Relaxed structures from a DFT study of the Al adatom on Au-terminated fluorite AuAl2(100)

They can include metastable forms and reference structures, such as a clean host or a free molecule. Learned potentials proposed many of the starting structures, and made any amorphous part.

The clean face (6 Al and 4 Au atoms), relaxed in r2SCAN with the first 4 atoms held:
10
Lattice="4.2512 0 0 0 4.2512 0 0 0 24" pbc="T T F"
Au 2.126 2.126 6.5
Al 2.126 0 8.003
Al 0 2.126 8.003
Au 0 0 9.506
Al 2.126 0 11.016
Al 0 2.126 11.016
Au 2.126 2.126 12.515
Al 2.126 0 14.027
Al 0 2.126 14.027
Au 0 0 15.354

A slab (48 Al and 32 Au atoms), relaxed in r2SCAN with the first 32 atoms held:
80
Lattice="8.5024 -8.5024 0 8.5024 8.5024 0 0 0 24" pbc="T T F"
Au 6.377 -6.377 6.5
Au 2.126 -2.126 6.5
Au 6.377 -2.126 6.5
Au 10.628 -2.126 6.5
Au 2.126 2.126 6.5
Au 6.377 2.126 6.5
Au 10.628 2.126 6.5
Au 6.377 6.377 6.5
Al 8.502 -6.377 8.003
Al 6.377 -4.251 8.003
Al 10.628 -4.251 8.003
Al 4.251 -2.126 8.003
Al 8.502 -2.126 8.003
Al 12.754 -2.126 8.003
Al 2.126 0 8.003
Al 6.377 0 8.003
Al 10.628 0 8.003
Al 14.879 0 8.003
Al 4.251 2.126 8.003
Al 8.502 2.126 8.003
Al 12.754 2.126 8.003
Al 6.377 4.251 8.003
Al 10.628 4.251 8.003
Al 8.502 6.377 8.003
Au 4.251 -4.251 9.506
Au 8.502 -4.251 9.506
Au 0 0 9.506
Au 4.251 0 9.506
Au 8.502 0 9.506
Au 12.754 0 9.506
Au 4.251 4.251 9.506
Au 8.502 4.251 9.506
Al 8.502 -6.377 11.012
Al 6.377 -4.251 11.012
Al 10.628 -4.251 11.012
Al 4.251 -2.126 11.012
Al 8.502 -2.126 11.012
Al 12.754 -2.126 11.012
Al 2.126 0 11.012
Al 6.377 0 11.012
Al 10.628 0 11.012
Al 14.879 0 11.012
Al 4.251 2.126 11.012
Al 8.502 2.126 11.012
Al 12.754 2.126 11.012
Al 6.377 4.251 11.012
Al 10.628 4.251 11.012
Al 8.502 6.377 11.012
Au 6.377 -6.377 12.509
Au 2.126 -2.126 12.509
Au 6.377 -2.126 12.509
Au 10.628 -2.126 12.509
Au 2.126 2.126 12.509
Au 6.377 2.126 12.509
Au 10.628 2.126 12.509
Au 6.377 6.377 12.509
Al 8.502 -6.377 14.015
Al 6.377 -4.251 14.015
Al 10.628 -4.251 14.015
Al 4.251 -2.126 14.015
Al 8.502 -2.126 14.015
Al 12.754 -2.126 14.015
Al 2.126 0 14.015
Al 6.377 0 14.015
Al 10.628 0 14.015
Al 14.879 0 14.015
Al 4.251 2.126 14.015
Al 8.502 2.126 14.015
Al 12.754 2.126 14.015
Al 6.377 4.251 14.015
Al 10.628 4.251 14.015
Al 8.502 6.377 14.015
Au 4.251 -4.251 15.347
Au 8.502 -4.251 15.347
Au 0 0 15.347
Au 4.251 0 15.347
Au 8.502 0 15.347
Au 12.754 0 15.347
Au 4.251 4.251 15.347
Au 8.502 4.251 15.347

A slab (49 Al and 32 Au atoms), relaxed in r2SCAN with the first 32 atoms held:
81
Lattice="8.5024 -8.5024 0 8.5024 8.5024 0 0 0 24" pbc="T T F"
Au 6.377 -6.377 6.5
Au 2.126 -2.126 6.5
Au 6.377 -2.126 6.5
Au 10.628 -2.126 6.5
Au 2.126 2.126 6.5
Au 6.377 2.126 6.5
Au 10.628 2.126 6.5
Au 6.377 6.377 6.5
Al 8.502 -6.377 8.003
Al 6.377 -4.251 8.003
Al 10.628 -4.251 8.003
Al 4.251 -2.126 8.003
Al 8.502 -2.126 8.003
Al 12.754 -2.126 8.003
Al 2.126 0 8.003
Al 6.377 0 8.003
Al 10.628 0 8.003
Al 14.879 0 8.003
Al 4.251 2.126 8.003
Al 8.502 2.126 8.003
Al 12.754 2.126 8.003
Al 6.377 4.251 8.003
Al 10.628 4.251 8.003
Al 8.502 6.377 8.003
Au 4.251 -4.251 9.506
Au 8.502 -4.251 9.506
Au 0 0 9.506
Au 4.251 0 9.506
Au 8.502 0 9.506
Au 12.754 0 9.506
Au 4.251 4.251 9.506
Au 8.502 4.251 9.506
Al 8.492 -6.391 10.996
Al 6.377 -4.251 11.028
Al 10.628 -4.21 10.96
Al 4.261 -2.112 10.996
Al 8.491 -2.117 11.018
Al 12.766 -2.117 11.018
Al 2.126 0 11.044
Al 6.381 0 11.034
Al 10.628 0 11.008
Al 14.875 0 11.034
Al 4.261 2.112 10.996
Al 8.49 2.117 11.018
Al 12.765 2.117 11.018
Al 10.628 4.21 10.96
Al 6.377 4.252 11.028
Al 8.493 6.391 10.996
Au 10.628 -6.332 12.47
Au 6.395 -2.128 12.511
Au 10.629 -2.096 12.515
Au 14.862 -2.128 12.51
Au 6.394 2.128 12.51
Au 10.628 2.096 12.516
Au 14.862 2.128 12.51
Au 10.628 6.332 12.469
Al 8.467 -6.425 13.889
Al 10.628 -4.187 13.889
Al 4.286 -2.077 13.889
Al 4.286 2.078 13.889
Al 10.628 4.188 13.888
Al 8.468 6.426 13.889
Al 6.377 -4.251 14.105
Al 8.465 -2.17 14.051
Al 12.791 -2.171 14.051
Al 6.131 0 14.107
Al 10.628 0 14.081
Al 15.125 0 14.109
Al 8.465 2.171 14.051
Al 12.791 2.171 14.051
Al 6.377 4.252 14.105
Au 0.64 0 15.137
Au 3.61 0 15.134
Au 8.612 -4.376 15.349
Au 4.141 -4.125 15.348
Au 8.384 0.001 15.278
Au 12.872 0 15.279
Au 4.141 4.126 15.349
Au 8.612 4.377 15.348
Al 10.628 -6.321 15.597
Al 10.628 6.321 15.598

A slab (49 Al and 32 Au atoms), relaxed in r2SCAN with the first 32 atoms held:
81
Lattice="8.5024 -8.5024 0 8.5024 8.5024 0 0 0 24" pbc="T T F"
Au 6.377 -6.377 6.5
Au 2.126 -2.126 6.5
Au 6.377 -2.126 6.5
Au 10.628 -2.126 6.5
Au 2.126 2.126 6.5
Au 6.377 2.126 6.5
Au 10.628 2.126 6.5
Au 6.377 6.377 6.5
Al 8.502 -6.377 8.003
Al 6.377 -4.251 8.003
Al 10.628 -4.251 8.003
Al 4.251 -2.126 8.003
Al 8.502 -2.126 8.003
Al 12.754 -2.126 8.003
Al 2.126 0 8.003
Al 6.377 0 8.003
Al 10.628 0 8.003
Al 14.879 0 8.003
Al 4.251 2.126 8.003
Al 8.502 2.126 8.003
Al 12.754 2.126 8.003
Al 6.377 4.251 8.003
Al 10.628 4.251 8.003
Al 8.502 6.377 8.003
Au 4.251 -4.251 9.506
Au 8.502 -4.251 9.506
Au 0 0 9.506
Au 4.251 0 9.506
Au 8.502 0 9.506
Au 12.754 0 9.506
Au 4.251 4.251 9.506
Au 8.502 4.251 9.506
Al 8.485 -6.377 10.991
Al 6.372 -4.237 11.024
Al 10.628 -4.234 10.991
Al 4.265 -2.13 11.024
Al 8.488 -2.121 11.024
Al 12.768 -2.121 11.024
Al 2.126 -0.018 10.991
Al 6.381 -0.014 11.024
Al 10.628 0.008 11.003
Al 14.875 -0.014 11.024
Al 4.269 2.126 10.991
Al 8.511 2.126 11.003
Al 12.746 2.126 11.003
Al 10.628 4.243 11.003
Al 6.381 4.265 11.024
Al 8.488 6.372 11.024
Au 6.377 -2.126 12.524
Au 10.628 -2.091 12.498
Au 2.126 2.125 12.523
Au 6.412 2.125 12.498
Au 10.628 2.125 12.499
Au 14.844 2.125 12.498
Au 10.628 6.341 12.498
Au 6.377 6.377 12.524
Al 8.424 -6.377 13.893
Al 10.628 -4.173 13.893
Al 2.126 -0.079 13.893
Al 4.33 2.125 13.893
Al 10.628 0.007 14.016
Al 8.509 2.125 14.017
Al 12.747 2.125 14.016
Al 10.628 4.244 14.016
Al 6.425 -4.231 14.066
Al 8.482 -2.174 14.066
Al 12.774 -2.174 14.066
Al 4.271 -2.077 14.066
Al 6.329 -0.02 14.066
Al 14.928 -0.02 14.066
Al 6.329 4.271 14.066
Al 8.482 6.425 14.066
Au 4.258 -4.245 15.336
Au 8.496 -0.007 15.336
Au 12.761 -0.007 15.336
Au 8.496 4.258 15.336
Au 8.629 -4.378 15.366
Au 0.127 0.126 15.366
Au 4.125 0.126 15.366
Au 4.125 4.124 15.366
Al 2.126 2.126 15.691

A slab (49 Al and 32 Au atoms), relaxed in r2SCAN with the first 32 atoms held:
81
Lattice="8.5024 -8.5024 0 8.5024 8.5024 0 0 0 24" pbc="T T F"
Au 6.377 -6.377 6.5
Au 2.126 -2.126 6.5
Au 6.377 -2.126 6.5
Au 10.628 -2.126 6.5
Au 2.126 2.126 6.5
Au 6.377 2.126 6.5
Au 10.628 2.126 6.5
Au 6.377 6.377 6.5
Al 8.502 -6.377 8.003
Al 6.377 -4.251 8.003
Al 10.628 -4.251 8.003
Al 4.251 -2.126 8.003
Al 8.502 -2.126 8.003
Al 12.754 -2.126 8.003
Al 2.126 0 8.003
Al 6.377 0 8.003
Al 10.628 0 8.003
Al 14.879 0 8.003
Al 4.251 2.126 8.003
Al 8.502 2.126 8.003
Al 12.754 2.126 8.003
Al 6.377 4.251 8.003
Al 10.628 4.251 8.003
Al 8.502 6.377 8.003
Au 4.251 -4.251 9.506
Au 8.502 -4.251 9.506
Au 0 0 9.506
Au 4.251 0 9.506
Au 8.502 0 9.506
Au 12.754 0 9.506
Au 4.251 4.251 9.506
Au 8.502 4.251 9.506
Al 8.498 -6.377 11.007
Al 6.374 -4.264 11.031
Al 10.628 -4.234 11.023
Al 4.251 -2.121 10.994
Al 8.503 -2.13 10.994
Al 12.753 -2.13 10.994
Al 2.126 -0.018 11.023
Al 6.38 0.012 11.031
Al 10.628 0.03 10.971
Al 14.876 0.012 11.031
Al 4.254 2.126 11.007
Al 8.486 2.126 11.02
Al 12.77 2.126 11.021
Al 6.38 4.238 11.031
Al 10.628 4.221 10.971
Al 8.503 6.381 10.994
Au 6.377 -2.126 12.482
Au 10.628 -2.078 12.483
Au 2.125 2.125 12.47
Au 6.395 2.125 12.504
Au 10.628 2.125 12.52
Au 14.86 2.125 12.504
Au 10.628 6.329 12.483
Au 6.377 6.377 12.482
Al 8.453 -6.379 13.899
Al 8.45 -2.158 13.883
Al 12.806 -2.158 13.883
Al 4.303 -2.094 13.883
Al 4.3 2.124 13.898
Al 8.451 6.41 13.883
Al 10.627 0.076 13.972
Al 10.628 4.175 13.973
Al 6.572 -4.264 14.138
Al 6.182 0.012 14.137
Al 15.072 0.012 14.14
Al 8.42 2.125 14.075
Al 12.836 2.125 14.076
Al 6.181 4.238 14.138
Au 9.109 -4.239 15.122
Au 12.146 -4.239 15.123
Au 0.603 -0.014 15.128
Au 3.645 -0.014 15.124
Au 4.265 -4.15 15.312
Au 8.487 -0.102 15.312
Au 12.765 -0.103 15.313
Au 8.487 4.353 15.311
Al 2.125 2.124 15.379
Al 10.628 -2.089 15.562
Al 10.628 6.34 15.562

A slab (108 Al and 72 Au atoms), relaxed in r2SCAN with the first 72 atoms held:
180
Lattice="12.7536 -12.7536 0 12.7536 12.7536 0 0 0 24" pbc="T T F"
Au 10.628 -10.628 6.5
Au 6.377 -6.377 6.5
Au 10.628 -6.377 6.5
Au 14.879 -6.377 6.5
Au 2.126 -2.126 6.5
Au 6.377 -2.126 6.5
Au 10.628 -2.126 6.5
Au 14.879 -2.126 6.5
Au 19.13 -2.126 6.5
Au 2.126 2.126 6.5
Au 6.377 2.126 6.5
Au 10.628 2.126 6.5
Au 14.879 2.126 6.5
Au 19.13 2.126 6.5
Au 6.377 6.377 6.5
Au 10.628 6.377 6.5
Au 14.879 6.377 6.5
Au 10.628 10.628 6.5
Al 12.754 -10.628 8.003
Al 10.628 -8.502 8.003
Al 14.879 -8.502 8.003
Al 8.502 -6.377 8.003
Al 12.754 -6.377 8.003
Al 17.005 -6.377 8.003
Al 6.377 -4.251 8.003
Al 10.628 -4.251 8.003
Al 14.879 -4.251 8.003
Al 19.13 -4.251 8.003
Al 4.251 -2.126 8.003
Al 8.502 -2.126 8.003
Al 12.754 -2.126 8.003
Al 17.005 -2.126 8.003
Al 21.256 -2.126 8.003
Al 2.126 0 8.003
Al 6.377 0 8.003
Al 10.628 0 8.003
Al 14.879 0 8.003
Al 19.13 0 8.003
Al 23.382 0 8.003
Al 4.251 2.126 8.003
Al 8.502 2.126 8.003
Al 12.754 2.126 8.003
Al 17.005 2.126 8.003
Al 21.256 2.126 8.003
Al 6.377 4.251 8.003
Al 10.628 4.251 8.003
Al 14.879 4.251 8.003
Al 19.13 4.251 8.003
Al 8.502 6.377 8.003
Al 12.754 6.377 8.003
Al 17.005 6.377 8.003
Al 10.628 8.502 8.003
Al 14.879 8.502 8.003
Al 12.754 10.628 8.003
Au 8.502 -8.502 9.506
Au 12.754 -8.502 9.506
Au 4.251 -4.251 9.506
Au 8.502 -4.251 9.506
Au 12.754 -4.251 9.506
Au 17.005 -4.251 9.506
Au 0 0 9.506
Au 4.251 0 9.506
Au 8.502 0 9.506
Au 12.754 0 9.506
Au 17.005 0 9.506
Au 21.256 0 9.506
Au 4.251 4.251 9.506
Au 8.502 4.251 9.506
Au 12.754 4.251 9.506
Au 17.005 4.251 9.506
Au 8.502 8.502 9.506
Au 12.754 8.502 9.506
Al 12.754 -10.628 11.013
Al 10.628 -8.502 11.013
Al 14.879 -8.502 11.013
Al 8.502 -6.377 11.013
Al 12.754 -6.377 11.013
Al 17.005 -6.377 11.013
Al 6.377 -4.251 11.013
Al 10.628 -4.251 11.013
Al 14.879 -4.251 11.013
Al 19.13 -4.251 11.013
Al 4.251 -2.126 11.013
Al 8.502 -2.126 11.013
Al 12.754 -2.126 11.013
Al 17.005 -2.126 11.013
Al 21.256 -2.126 11.013
Al 2.126 0 11.013
Al 6.377 0 11.013
Al 10.628 0 11.013
Al 14.879 0 11.013
Al 19.13 0 11.013
Al 23.382 0 11.013
Al 4.251 2.126 11.013
Al 8.502 2.126 11.013
Al 12.754 2.126 11.013
Al 17.005 2.126 11.013
Al 21.256 2.126 11.013
Al 6.377 4.251 11.013
Al 10.628 4.251 11.013
Al 14.879 4.251 11.013
Al 19.13 4.251 11.013
Al 8.502 6.377 11.013
Al 12.754 6.377 11.013
Al 17.005 6.377 11.013
Al 10.628 8.502 11.013
Al 14.879 8.502 11.013
Al 12.754 10.628 11.013
Au 10.628 -10.628 12.511
Au 6.377 -6.377 12.511
Au 10.628 -6.377 12.511
Au 14.879 -6.377 12.511
Au 2.126 -2.126 12.511
Au 6.377 -2.126 12.511
Au 10.628 -2.126 12.511
Au 14.879 -2.126 12.511
Au 19.13 -2.126 12.511
Au 2.126 2.126 12.511
Au 6.377 2.126 12.511
Au 10.628 2.126 12.511
Au 14.879 2.126 12.511
Au 19.13 2.126 12.511
Au 6.377 6.377 12.511
Au 10.628 6.377 12.511
Au 14.879 6.377 12.511
Au 10.628 10.628 12.511
Al 12.754 -10.628 14.023
Al 10.628 -8.502 14.023
Al 14.879 -8.502 14.023
Al 8.502 -6.377 14.023
Al 12.754 -6.377 14.023
Al 17.005 -6.377 14.023
Al 6.377 -4.251 14.023
Al 10.628 -4.251 14.023
Al 14.879 -4.251 14.023
Al 19.13 -4.251 14.023
Al 4.251 -2.126 14.023
Al 8.502 -2.126 14.023
Al 12.754 -2.126 14.023
Al 17.005 -2.126 14.023
Al 21.256 -2.126 14.023
Al 2.126 0 14.023
Al 6.377 0 14.023
Al 10.628 0 14.023
Al 14.879 0 14.023
Al 19.13 0 14.023
Al 23.382 0 14.023
Al 4.251 2.126 14.023
Al 8.502 2.126 14.023
Al 12.754 2.126 14.023
Al 17.005 2.126 14.023
Al 21.256 2.126 14.023
Al 6.377 4.251 14.023
Al 10.628 4.251 14.023
Al 14.879 4.251 14.023
Al 19.13 4.251 14.023
Al 8.502 6.377 14.023
Al 12.754 6.377 14.023
Al 17.005 6.377 14.023
Al 10.628 8.502 14.023
Al 14.879 8.502 14.023
Al 12.754 10.628 14.023
Au 8.502 -8.502 15.347
Au 12.754 -8.502 15.347
Au 4.251 -4.251 15.347
Au 8.502 -4.251 15.347
Au 12.754 -4.251 15.347
Au 17.005 -4.251 15.347
Au 0 0 15.347
Au 4.251 0 15.347
Au 8.502 0 15.347
Au 12.754 0 15.347
Au 17.005 0 15.347
Au 21.256 0 15.347
Au 4.251 4.251 15.347
Au 8.502 4.251 15.347
Au 12.754 4.251 15.347
Au 17.005 4.251 15.347
Au 8.502 8.502 15.347
Au 12.754 8.502 15.347

A slab (109 Al and 72 Au atoms), relaxed in r2SCAN with the first 72 atoms held:
181
Lattice="12.7536 -12.7536 0 12.7536 12.7536 0 0 0 24" pbc="T T F"
Au 10.628 -10.628 6.5
Au 6.377 -6.377 6.5
Au 10.628 -6.377 6.5
Au 14.879 -6.377 6.5
Au 2.126 -2.126 6.5
Au 6.377 -2.126 6.5
Au 10.628 -2.126 6.5
Au 14.879 -2.126 6.5
Au 19.13 -2.126 6.5
Au 2.126 2.126 6.5
Au 6.377 2.126 6.5
Au 10.628 2.126 6.5
Au 14.879 2.126 6.5
Au 19.13 2.126 6.5
Au 6.377 6.377 6.5
Au 10.628 6.377 6.5
Au 14.879 6.377 6.5
Au 10.628 10.628 6.5
Al 12.754 -10.628 8.003
Al 10.628 -8.502 8.003
Al 14.879 -8.502 8.003
Al 8.502 -6.377 8.003
Al 12.754 -6.377 8.003
Al 17.005 -6.377 8.003
Al 6.377 -4.251 8.003
Al 10.628 -4.251 8.003
Al 14.879 -4.251 8.003
Al 19.13 -4.251 8.003
Al 4.251 -2.126 8.003
Al 8.502 -2.126 8.003
Al 12.754 -2.126 8.003
Al 17.005 -2.126 8.003
Al 21.256 -2.126 8.003
Al 2.126 0 8.003
Al 6.377 0 8.003
Al 10.628 0 8.003
Al 14.879 0 8.003
Al 19.13 0 8.003
Al 23.382 0 8.003
Al 4.251 2.126 8.003
Al 8.502 2.126 8.003
Al 12.754 2.126 8.003
Al 17.005 2.126 8.003
Al 21.256 2.126 8.003
Al 6.377 4.251 8.003
Al 10.628 4.251 8.003
Al 14.879 4.251 8.003
Al 19.13 4.251 8.003
Al 8.502 6.377 8.003
Al 12.754 6.377 8.003
Al 17.005 6.377 8.003
Al 10.628 8.502 8.003
Al 14.879 8.502 8.003
Al 12.754 10.628 8.003
Au 8.502 -8.502 9.506
Au 12.754 -8.502 9.506
Au 4.251 -4.251 9.506
Au 8.502 -4.251 9.506
Au 12.754 -4.251 9.506
Au 17.005 -4.251 9.506
Au 0 0 9.506
Au 4.251 0 9.506
Au 8.502 0 9.506
Au 12.754 0 9.506
Au 17.005 0 9.506
Au 21.256 0 9.506
Au 4.251 4.251 9.506
Au 8.502 4.251 9.506
Au 12.754 4.251 9.506
Au 17.005 4.251 9.506
Au 8.502 8.502 9.506
Au 12.754 8.502 9.506
Al 12.754 -10.639 10.989
Al 10.621 -8.506 11.019
Al 14.879 -8.467 10.954
Al 8.502 -6.377 11.021
Al 12.743 -6.371 11.014
Al 17.016 -6.371 11.014
Al 10.625 -4.258 11.022
Al 19.134 -4.258 11.022
Al 6.383 -4.247 11.019
Al 14.879 -4.236 11.003
Al 4.251 -2.115 10.989
Al 8.5 -2.126 11.013
Al 12.751 -2.124 11.017
Al 17.007 -2.124 11.017
Al 21.258 -2.126 11.013
Al 2.126 0 11.042
Al 6.382 0 11.024
Al 10.628 0 11.025
Al 14.879 0 11.013
Al 19.131 0 11.025
Al 23.376 0 11.024
Al 4.251 2.115 10.989
Al 8.5 2.126 11.013
Al 12.751 2.124 11.017
Al 17.007 2.124 11.017
Al 21.258 2.126 11.013
Al 6.383 4.247 11.019
Al 14.879 4.236 11.003
Al 10.625 4.258 11.022
Al 19.134 4.258 11.022
Al 8.502 6.377 11.021
Al 12.743 6.371 11.014
Al 17.016 6.37 11.014
Al 10.621 8.506 11.019
Al 14.879 8.467 10.953
Al 12.754 10.639 10.989
Au 14.879 -10.591 12.472
Au 6.371 -6.361 12.52
Au 10.634 -6.392 12.52
Au 14.879 -6.355 12.49
Au 6.381 -2.12 12.502
Au 10.618 -2.129 12.521
Au 14.879 -2.125 12.511
Au 19.14 -2.129 12.521
Au 23.377 -2.12 12.502
Au 6.381 2.12 12.502
Au 10.618 2.128 12.521
Au 14.879 2.125 12.511
Au 19.14 2.129 12.521
Au 23.377 2.12 12.501
Au 6.371 6.361 12.52
Au 10.634 6.392 12.52
Au 14.879 6.354 12.49
Au 14.879 10.591 12.472
Al 12.726 -10.684 13.897
Al 14.879 -8.437 13.875
Al 4.278 -2.07 13.897
Al 4.278 2.07 13.897
Al 14.879 8.437 13.874
Al 12.726 10.684 13.896
Al 8.502 -6.377 14.023
Al 10.63 -4.265 14.029
Al 14.879 -4.254 14.016
Al 19.128 -4.264 14.029
Al 8.47 -2.121 14.017
Al 12.75 -2.126 14.019
Al 17.008 -2.125 14.019
Al 21.288 -2.121 14.017
Al 14.879 0 14.026
Al 8.47 2.121 14.017
Al 12.75 2.125 14.019
Al 17.008 2.125 14.019
Al 21.288 2.121 14.017
Al 10.631 4.264 14.029
Al 14.879 4.254 14.016
Al 19.128 4.264 14.029
Al 8.502 6.377 14.023
Al 10.707 -8.511 14.076
Al 12.738 -6.43 14.067
Al 17.02 -6.43 14.067
Al 6.298 -4.242 14.076
Al 6.118 0 14.129
Al 10.58 0 14.053
Al 19.178 0 14.053
Al 23.64 0 14.129
Al 6.298 4.242 14.076
Al 12.738 6.43 14.068
Al 17.02 6.43 14.068
Al 10.707 8.511 14.076
Au 0.642 0 15.155
Au 3.609 0 15.155
Au 8.524 -8.507 15.329
Au 12.76 -4.265 15.34
Au 16.998 -4.265 15.34
Au 8.481 -4.247 15.329
Au 8.365 0 15.303
Au 12.737 0 15.339
Au 17.021 0 15.339
Au 21.393 0 15.303
Au 8.481 4.247 15.329
Au 12.76 4.264 15.34
Au 16.998 4.264 15.34
Au 8.524 8.507 15.329
Au 12.899 -8.636 15.365
Au 16.86 -8.636 15.365
Au 12.899 8.636 15.365
Au 16.86 8.636 15.365
Al 14.879 -10.58 15.614
Al 14.879 10.579 15.614

A slab (109 Al and 72 Au atoms), relaxed in r2SCAN with the first 72 atoms held:
181
Lattice="12.7536 -12.7536 0 12.7536 12.7536 0 0 0 24" pbc="T T F"
Au 10.628 -10.628 6.5
Au 6.377 -6.377 6.5
Au 10.628 -6.377 6.5
Au 14.879 -6.377 6.5
Au 2.126 -2.126 6.5
Au 6.377 -2.126 6.5
Au 10.628 -2.126 6.5
Au 14.879 -2.126 6.5
Au 19.13 -2.126 6.5
Au 2.126 2.126 6.5
Au 6.377 2.126 6.5
Au 10.628 2.126 6.5
Au 14.879 2.126 6.5
Au 19.13 2.126 6.5
Au 6.377 6.377 6.5
Au 10.628 6.377 6.5
Au 14.879 6.377 6.5
Au 10.628 10.628 6.5
Al 12.754 -10.628 8.003
Al 10.628 -8.502 8.003
Al 14.879 -8.502 8.003
Al 8.502 -6.377 8.003
Al 12.754 -6.377 8.003
Al 17.005 -6.377 8.003
Al 6.377 -4.251 8.003
Al 10.628 -4.251 8.003
Al 14.879 -4.251 8.003
Al 19.13 -4.251 8.003
Al 4.251 -2.126 8.003
Al 8.502 -2.126 8.003
Al 12.754 -2.126 8.003
Al 17.005 -2.126 8.003
Al 21.256 -2.126 8.003
Al 2.126 0 8.003
Al 6.377 0 8.003
Al 10.628 0 8.003
Al 14.879 0 8.003
Al 19.13 0 8.003
Al 23.382 0 8.003
Al 4.251 2.126 8.003
Al 8.502 2.126 8.003
Al 12.754 2.126 8.003
Al 17.005 2.126 8.003
Al 21.256 2.126 8.003
Al 6.377 4.251 8.003
Al 10.628 4.251 8.003
Al 14.879 4.251 8.003
Al 19.13 4.251 8.003
Al 8.502 6.377 8.003
Al 12.754 6.377 8.003
Al 17.005 6.377 8.003
Al 10.628 8.502 8.003
Al 14.879 8.502 8.003
Al 12.754 10.628 8.003
Au 8.502 -8.502 9.506
Au 12.754 -8.502 9.506
Au 4.251 -4.251 9.506
Au 8.502 -4.251 9.506
Au 12.754 -4.251 9.506
Au 17.005 -4.251 9.506
Au 0 0 9.506
Au 4.251 0 9.506
Au 8.502 0 9.506
Au 12.754 0 9.506
Au 17.005 0 9.506
Au 21.256 0 9.506
Au 4.251 4.251 9.506
Au 8.502 4.251 9.506
Au 12.754 4.251 9.506
Au 17.005 4.251 9.506
Au 8.502 8.502 9.506
Au 12.754 8.502 9.506
Al 12.739 -10.628 10.982
Al 10.624 -8.499 11.013
Al 14.879 -8.488 10.982
Al 8.512 -6.375 11.02
Al 12.75 -6.373 11.013
Al 17.009 -6.373 11.013
Al 10.626 -4.261 11.02
Al 19.133 -4.261 11.02
Al 6.379 -4.241 11.02
Al 14.879 -4.233 11.003
Al 4.255 -2.13 11.013
Al 8.493 -2.128 11.02
Al 12.751 -2.125 11.017
Al 17.007 -2.125 11.017
Al 21.266 -2.128 11.02
Al 2.126 -0.014 10.982
Al 6.381 -0.004 11.013
Al 10.628 -0.003 11.017
Al 14.879 0.003 11.013
Al 19.13 -0.002 11.017
Al 23.378 -0.004 11.013
Al 4.266 2.126 10.982
Al 8.521 2.126 11.003
Al 12.756 2.126 11.013
Al 17.002 2.126 11.013
Al 21.238 2.126 11.003
Al 14.879 4.248 11.013
Al 6.381 4.255 11.013
Al 10.628 4.254 11.017
Al 19.13 4.254 11.017
Al 8.493 6.379 11.02
Al 12.751 6.376 11.017
Al 17.007 6.376 11.017
Al 10.626 8.512 11.02
Al 14.879 8.484 11.003
Al 12.75 10.624 11.013
Au 6.382 -6.371 12.517
Au 10.643 -6.392 12.518
Au 14.879 -6.345 12.489
Au 6.362 -2.11 12.518
Au 10.623 -2.131 12.517
Au 14.879 -2.122 12.512
Au 19.136 -2.131 12.517
Au 2.126 2.126 12.516
Au 6.409 2.126 12.489
Au 10.632 2.126 12.512
Au 14.879 2.126 12.509
Au 19.127 2.126 12.512
Au 23.349 2.126 12.489
Au 6.362 6.362 12.518
Au 10.623 6.382 12.517
Au 14.879 6.373 12.512
Au 10.643 10.643 12.518
Au 14.879 10.596 12.489
Al 12.677 -10.628 13.885
Al 14.88 -8.426 13.885
Al 2.126 -0.076 13.885
Al 4.328 2.126 13.885
Al 8.518 -6.386 14.025
Al 10.637 -4.267 14.025
Al 14.879 -4.255 14.017
Al 19.122 -4.267 14.025
Al 6.368 -4.236 14.025
Al 8.487 -2.117 14.025
Al 12.754 -2.13 14.024
Al 17.005 -2.13 14.024
Al 21.271 -2.117 14.025
Al 10.624 0 14.024
Al 14.879 0.002 14.022
Al 19.134 0 14.024
Al 8.498 2.126 14.017
Al 12.756 2.126 14.022
Al 17.003 2.125 14.022
Al 21.26 2.126 14.017
Al 14.879 4.249 14.022
Al 10.624 4.251 14.024
Al 19.134 4.251 14.024
Al 8.487 6.368 14.025
Al 12.754 6.381 14.024
Al 17.005 6.381 14.024
Al 10.637 8.518 14.025
Al 14.879 8.506 14.017
Al 10.689 -8.497 14.075
Al 12.748 -6.437 14.075
Al 17.011 -6.437 14.074
Al 4.257 -2.065 14.075
Al 6.316 -0.005 14.074
Al 23.442 -0.006 14.074
Al 6.317 4.257 14.074
Al 12.748 10.688 14.074
Au 8.519 -8.511 15.342
Au 8.502 -4.251 15.336
Au 12.762 -4.268 15.342
Au 16.996 -4.267 15.342
Au 4.243 -4.235 15.342
Au 8.486 0.009 15.342
Au 12.751 -0.002 15.347
Au 17.007 -0.002 15.347
Au 21.273 0.009 15.342
Au 8.486 4.243 15.342
Au 12.751 4.253 15.347
Au 17.007 4.253 15.347
Au 8.502 8.502 15.336
Au 12.762 8.519 15.342
Au 12.893 -8.642 15.37
Au 0.139 0.138 15.37
Au 4.113 0.139 15.37
Au 4.113 4.113 15.37
Al 2.125 2.126 15.703
